Relaxed structures: P42/mnm IrO2(100) on I4/mcm Ir3Si(001)

6 cells of IrO2(100) on 3 of Ir3Si(001), with [01-1] along [100]; the film is strained by +1.3% and −4.5% in the plane and +2.5% along its normal. The learned potential PET-MAD placed the film on the substrate, for up to three pairs of terminations. DFT then relaxed up to 6 Å on each side of the interface, with the rest of the substrate held and the rest of the film rigid, and the same atoms of each slab alone.

The interface (90 Ir, 72 O and 18 Si atoms), relaxed in r2SCAN+rVV10:
180
Lattice="5.2276 0 0 0 15.6828 0 0 0 38.4" pbc="T T F"
Ir 3.569 0.941 6.861
Ir 0.954 1.657 6.855
Ir 4.28 3.552 6.869
Ir 1.667 4.271 6.865
Ir 3.569 6.169 6.861
Ir 0.954 6.884 6.855
Ir 4.28 8.78 6.869
Ir 1.667 9.499 6.865
Ir 3.569 11.397 6.861
Ir 0.954 12.112 6.855
Ir 4.28 14.008 6.869
Ir 1.667 14.727 6.865
Si 2.619 0.002 8.795
Si 0.019 2.603 8.794
Ir 2.614 2.61 8.782
Ir 0.001 5.223 8.782
Si 2.619 5.229 8.795
Si 0.019 7.83 8.794
Ir 2.614 7.838 8.782
Ir 0.001 10.45 8.782
Si 2.619 10.457 8.795
Si 0.019 13.058 8.794
Ir 2.614 13.065 8.782
Ir 0.001 15.678 8.782
Ir 1.634 0.978 10.748
Ir 4.249 1.636 10.745
Ir 0.979 3.594 10.749
Ir 3.593 4.247 10.747
Ir 1.634 6.206 10.748
Ir 4.249 6.863 10.745
Ir 0.979 8.821 10.749
Ir 3.593 9.475 10.747
Ir 1.634 11.433 10.748
Ir 4.249 12.091 10.745
Ir 0.979 14.049 10.749
Ir 3.593 14.702 10.747
Ir 2.645 2.602 12.688
Si 5.175 2.648 12.715
Si 2.776 5.337 12.73
Si 0.173 7.725 12.73
Si 2.622 10.471 12.728
Ir 5.22 10.498 12.708
Ir 5.21 15.631 12.747
Ir 0.014 5.258 12.769
Ir 2.6 7.797 12.75
Ir 2.623 13.114 12.772
Si 5.132 13.129 12.759
Si 2.562 15.669 12.757
Ir 4.334 8.772 14.533
Ir 0.963 1.667 14.604
Ir 1.75 4.289 14.581
Ir 3.568 0.986 14.707
Ir 1.665 9.493 14.7
Ir 3.506 11.447 14.732
Ir 0.918 12.099 14.67
Ir 4.294 3.593 14.762
Ir 1.609 14.751 14.805
Ir 3.688 6.15 14.883
Ir 1.048 6.885 14.943
Ir 4.232 14.032 14.928
Ir 2.436 2.638 16.586
Ir 4.986 10.304 16.621
Ir 0.055 0.233 16.698
Ir 2.986 8.039 16.665
Si 5.131 2.561 16.786
Ir 0.595 4.913 16.751
Si 2.233 10.619 16.814
Si 5.149 12.734 16.773
Ir 2.254 13.071 16.832
Si 2.969 15.493 16.768
Si 0.09 7.962 16.877
Si 2.778 5.73 17.133
O 3.989 5.099 18.176
O 4.18 12.867 18.181
O 0.596 7.698 18.442
O 2.299 2.471 18.514
O 2.38 10.331 18.467
O 0.688 15.525 18.492
Ir 2.453 0.558 19.038
Ir 4.108 3.173 18.958
Ir 4.205 10.972 19.041
Ir 0.592 5.806 19.123
Ir 2.402 8.4 19.112
Ir 0.726 13.644 19.07
O 4.098 1.352 19.794
O 0.5 3.956 19.84
O 0.583 11.796 19.828
O 2.363 14.404 19.848
O 2.272 6.549 19.869
O 4.044 9.175 19.851
O 3.133 3.969 20.626
O 1.393 9.206 20.642
O 3.171 11.832 20.615
O 4.919 14.42 20.637
O 1.444 1.337 20.668
O 4.863 6.602 20.651
Ir 4.997 0.593 21.37
Ir 1.482 3.2 21.37
Ir 3.224 5.803 21.401
Ir 4.973 8.441 21.395
Ir 1.507 11.058 21.365
Ir 3.265 13.657 21.386
O 5.104 2.411 22.194
O 1.607 5.021 22.201
O 3.352 7.638 22.212
O 5.112 10.27 22.194
O 1.637 12.874 22.196
O 3.377 15.49 22.194
O 2.493 2.425 22.858
O 4.238 5.032 22.867
O 0.749 7.651 22.87
O 2.5 10.269 22.855
O 4.249 12.875 22.866
O 0.753 15.491 22.86
Ir 2.366 0.604 23.671
Ir 4.105 3.216 23.674
Ir 0.618 5.831 23.679
Ir 2.361 8.45 23.678
Ir 4.109 11.06 23.677
Ir 0.627 13.673 23.675
O 3.967 1.406 24.503
O 0.482 4.019 24.503
O 2.225 6.633 24.503
O 3.967 9.247 24.503
O 0.482 11.861 24.503
O 2.225 14.475 24.503
O 1.353 1.409 25.142
O 3.095 4.023 25.142
O 4.838 6.636 25.142
O 1.353 9.25 25.142
O 3.095 11.864 25.142
O 4.838 14.478 25.142
Ir 4.979 0.615 25.969
Ir 1.494 3.229 25.969
Ir 3.236 5.843 25.969
Ir 4.979 8.457 25.969
Ir 1.494 11.07 25.969
Ir 3.236 13.684 25.969
O 5.117 2.431 26.806
O 1.632 5.044 26.806
O 3.375 7.658 26.806
O 5.117 10.272 26.806
O 1.632 12.886 26.806
O 3.375 15.5 26.806
O 2.503 2.428 27.441
O 4.245 5.041 27.441
O 0.76 7.655 27.441
O 2.503 10.269 27.441
O 4.245 12.883 27.441
O 0.76 15.497 27.441
Ir 2.368 0.606 28.281
Ir 4.11 3.219 28.281
Ir 0.625 5.833 28.281
Ir 2.368 8.447 28.281
Ir 4.11 11.061 28.281
Ir 0.625 13.675 28.281
O 4.003 1.38 29.079
O 0.517 3.994 29.079
O 2.26 6.608 29.079
O 4.003 9.221 29.079
O 0.517 11.835 29.079
O 2.26 14.449 29.079
O 1.356 1.387 29.744
O 3.099 4 29.744
O 4.841 6.614 29.744
O 1.356 9.228 29.744
O 3.099 11.842 29.744
O 4.841 14.456 29.744
Ir 4.934 0.614 30.575
Ir 1.449 3.228 30.575
Ir 3.192 5.842 30.575
Ir 4.934 8.456 30.575
Ir 1.449 11.07 30.575
Ir 3.192 13.684 30.575
O 0.118 2.245 31.566
O 1.86 4.859 31.566
O 3.603 7.473 31.566
O 0.118 10.086 31.566
O 1.86 12.7 31.566
O 3.603 15.314 31.566

The strained slab of P42/mnm IrO2(100) alone (36 Ir and 72 O atoms), relaxed in r2SCAN+rVV10:
108
Lattice="5.2276 0 0 0 15.6828 0 0 0 26.88" pbc="T T F"
O 2.568 2.286 6.8
O 4.311 4.9 6.8
O 0.826 7.514 6.8
O 2.569 10.128 6.8
O 4.311 12.742 6.8
O 0.826 15.355 6.799
Ir 2.278 0.575 7.702
Ir 4.021 3.189 7.702
Ir 0.536 5.803 7.702
Ir 2.279 8.416 7.702
Ir 4.021 11.03 7.702
Ir 0.536 13.644 7.702
O 3.947 1.346 8.5
O 0.462 3.959 8.5
O 2.205 6.574 8.5
O 3.947 9.188 8.501
O 0.463 11.801 8.501
O 2.205 14.415 8.501
O 1.372 1.348 9.229
O 3.115 3.962 9.229
O 4.858 6.576 9.229
O 1.372 9.19 9.229
O 3.115 11.803 9.229
O 4.857 14.417 9.229
Ir 4.936 0.586 9.987
Ir 1.451 3.2 9.987
Ir 3.194 5.813 9.986
Ir 4.936 8.427 9.987
Ir 1.452 11.041 9.987
Ir 3.194 13.655 9.987
O 5.073 2.403 10.822
O 1.588 5.017 10.822
O 3.331 7.63 10.822
O 5.073 10.244 10.822
O 1.588 12.858 10.822
O 3.33 15.472 10.822
O 2.467 2.405 11.47
O 4.209 5.019 11.47
O 0.724 7.632 11.47
O 2.467 10.246 11.47
O 4.21 12.86 11.47
O 0.724 15.474 11.47
Ir 2.326 0.59 12.296
Ir 4.069 3.204 12.296
Ir 0.584 5.818 12.296
Ir 2.326 8.432 12.296
Ir 4.069 11.046 12.296
Ir 0.584 13.659 12.296
O 3.93 1.391 13.121
O 0.445 4.005 13.121
O 2.188 6.618 13.121
O 3.93 9.232 13.121
O 0.445 11.846 13.121
O 2.188 14.46 13.121
O 1.316 1.394 13.761
O 3.058 4.008 13.761
O 4.801 6.621 13.761
O 1.316 9.235 13.761
O 3.058 11.849 13.761
O 4.801 14.463 13.761
Ir 4.942 0.6 14.588
Ir 1.457 3.214 14.588
Ir 3.199 5.828 14.588
Ir 4.942 8.442 14.588
Ir 1.457 11.055 14.588
Ir 3.199 13.669 14.588
O 5.08 2.416 15.425
O 1.595 5.03 15.425
O 3.338 7.643 15.425
O 5.08 10.257 15.425
O 1.595 12.871 15.425
O 3.338 15.485 15.425
O 2.466 2.413 16.06
O 4.208 5.027 16.06
O 0.723 7.64 16.06
O 2.466 10.254 16.06
O 4.208 12.868 16.06
O 0.723 15.482 16.06
Ir 2.33 0.591 16.9
Ir 4.073 3.204 16.9
Ir 0.588 5.818 16.9
Ir 2.33 8.432 16.9
Ir 4.073 11.046 16.9
Ir 0.588 13.66 16.9
O 3.965 1.365 17.698
O 0.48 3.979 17.698
O 2.223 6.593 17.698
O 3.965 9.207 17.698
O 0.48 11.82 17.698
O 2.223 14.434 17.698
O 1.319 1.372 18.363
O 3.062 3.986 18.363
O 4.804 6.599 18.363
O 1.319 9.213 18.363
O 3.062 11.827 18.363
O 4.804 14.441 18.363
Ir 4.897 0.6 19.194
Ir 1.412 3.213 19.194
Ir 3.154 5.827 19.194
Ir 4.897 8.441 19.194
Ir 1.412 11.055 19.194
Ir 3.154 13.669 19.194
O 0.081 2.23 20.185
O 1.823 4.844 20.185
O 3.566 7.458 20.185
O 0.081 10.072 20.185
O 1.823 12.685 20.185
O 3.566 15.299 20.185

The interface (90 Ir, 72 O and 18 Si atoms), relaxed in r2SCAN+rVV10:
180
Lattice="5.2276 0 0 0 15.6828 0 0 0 38.4" pbc="T T F"
Si 0.001 2.61 6.757
Ir 2.616 2.613 6.793
Si 2.617 5.226 6.756
Ir 5.226 5.224 6.792
Si 0.001 7.837 6.757
Ir 2.616 7.84 6.793
Si 2.617 10.454 6.756
Ir 5.226 10.451 6.792
Si 0.001 13.065 6.757
Ir 2.616 13.068 6.793
Si 2.617 15.681 6.756
Ir 5.226 15.679 6.792
Ir 1.633 0.978 8.767
Ir 4.247 1.631 8.769
Ir 0.982 3.593 8.771
Ir 3.595 4.245 8.772
Ir 1.633 6.206 8.767
Ir 4.247 6.859 8.769
Ir 0.982 8.821 8.771
Ir 3.595 9.473 8.772
Ir 1.633 11.433 8.767
Ir 4.247 12.087 8.769
Ir 0.982 14.048 8.771
Ir 3.595 14.7 8.772
Ir 0.003 0 10.743
Si 2.612 0 10.744
Ir 2.614 2.611 10.743
Si 5.225 2.611 10.744
Ir 0.003 5.228 10.743
Si 2.612 5.227 10.744
Ir 2.614 7.838 10.743
Si 5.225 7.838 10.744
Ir 0.003 10.455 10.743
Si 2.612 10.455 10.744
Ir 2.614 13.066 10.743
Si 5.225 13.066 10.744
Ir 3.574 0.959 12.726
Ir 4.256 3.587 12.714
Ir 1.654 4.273 12.724
Ir 3.581 6.199 12.722
Ir 0.976 6.884 12.709
Ir 4.258 8.808 12.719
Ir 1.642 9.494 12.722
Ir 3.586 11.414 12.726
Ir 0.957 12.098 12.748
Ir 0.953 1.644 12.75
Ir 4.274 14.013 12.757
Ir 1.647 14.702 12.757
Si 2.527 0.086 14.685
Ir 2.58 2.641 14.721
Si 5.166 2.624 14.682
Si 2.641 5.246 14.705
Ir 0.021 5.263 14.694
Si 0.073 7.886 14.683
Ir 2.633 7.882 14.705
Ir 5.202 10.435 14.723
Si 2.605 10.45 14.709
Ir 2.647 13.002 14.726
Si 0.185 13.162 14.811
Ir 5.173 15.649 14.77
Ir 4.126 1.657 16.628
Ir 0.905 3.637 16.595
Ir 1.715 6.247 16.644
Ir 4.336 6.872 16.612
Ir 3.42 14.723 16.596
Ir 1.527 1.081 16.709
Ir 3.548 4.272 16.684
Ir 1.064 8.879 16.672
Ir 3.679 9.437 16.661
Ir 1.696 11.505 16.668
Ir 4.29 12.124 16.659
Ir 0.737 14.266 16.978
O 2.362 14.12 18.338
O 0.622 11.452 18.374
O 4.288 1.17 18.542
O 0.758 3.668 18.544
O 2.302 6.324 18.568
O 4.018 9.017 18.609
Ir 2.497 4.426 19.137
Ir 4.121 7.063 19.138
Ir 0.643 9.598 19.118
Ir 2.407 12.251 19.076
Ir 4.226 14.924 19.092
Ir 0.823 1.771 19.156
O 2.45 2.579 19.896
O 4.136 5.219 19.881
O 0.551 7.788 19.909
O 2.29 10.403 19.872
O 4.064 13.038 19.853
O 0.64 15.623 19.911
O 5.002 2.583 20.725
O 1.48 5.187 20.74
O 3.159 7.818 20.716
O 4.903 10.44 20.681
O 1.46 13.024 20.68
O 3.227 15.638 20.669
Ir 3.331 1.813 21.435
Ir 5.039 4.435 21.439
Ir 1.512 7.048 21.446
Ir 3.245 9.678 21.422
Ir 5.006 12.28 21.411
Ir 1.565 14.87 21.434
O 1.693 1.021 22.248
O 1.632 8.883 22.241
O 3.388 11.504 22.233
O 5.16 14.097 22.247
O 3.423 3.64 22.254
O 5.131 6.26 22.257
O 4.295 1.023 22.925
O 0.797 3.648 22.927
O 2.529 6.271 22.924
O 4.259 8.891 22.915
O 0.783 11.499 22.906
O 2.55 14.1 22.916
Ir 0.675 1.825 23.727
Ir 2.408 4.444 23.728
Ir 4.142 7.063 23.731
Ir 0.652 9.677 23.726
Ir 2.402 12.287 23.726
Ir 4.156 14.895 23.73
O 0.524 0.017 24.554
O 2.267 2.631 24.554
O 4.009 5.245 24.554
O 0.524 7.859 24.554
O 2.267 10.473 24.554
O 4.009 13.086 24.554
O 3.137 0.021 25.194
O 4.88 2.634 25.194
O 1.395 5.248 25.194
O 3.137 7.862 25.194
O 4.88 10.476 25.194
O 1.395 13.09 25.194
Ir 3.278 1.841 26.021
Ir 5.021 4.455 26.021
Ir 1.536 7.068 26.021
Ir 3.278 9.682 26.021
Ir 5.021 12.296 26.021
Ir 1.536 14.91 26.021
O 1.674 1.043 26.858
O 3.417 3.656 26.858
O 5.16 6.27 26.858
O 1.674 8.884 26.858
O 3.417 11.498 26.858
O 5.16 14.112 26.858
O 4.287 1.04 27.493
O 0.803 3.653 27.493
O 2.545 6.267 27.493
O 4.287 8.881 27.493
O 0.803 11.495 27.493
O 2.545 14.109 27.493
Ir 0.667 1.831 28.333
Ir 2.41 4.445 28.333
Ir 4.152 7.059 28.333
Ir 0.667 9.673 28.333
Ir 2.41 12.287 28.333
Ir 4.152 14.9 28.333
O 2.302 2.606 29.131
O 4.045 5.219 29.131
O 0.559 7.833 29.131
O 2.302 10.447 29.131
O 4.045 13.061 29.131
O 0.559 15.675 29.131
O 3.141 -0.001 29.796
O 4.883 2.612 29.796
O 1.398 5.226 29.796
O 3.141 7.84 29.796
O 4.883 10.454 29.796
O 1.398 13.068 29.796
Ir 3.234 1.84 30.627
Ir 4.976 4.454 30.627
Ir 1.491 7.068 30.627
Ir 3.234 9.682 30.627
Ir 4.976 12.295 30.627
Ir 1.491 14.909 30.627
O 1.902 0.857 31.618
O 3.645 3.471 31.618
O 0.16 6.085 31.618
O 1.902 8.698 31.618
O 3.645 11.312 31.618
O 0.16 13.926 31.618
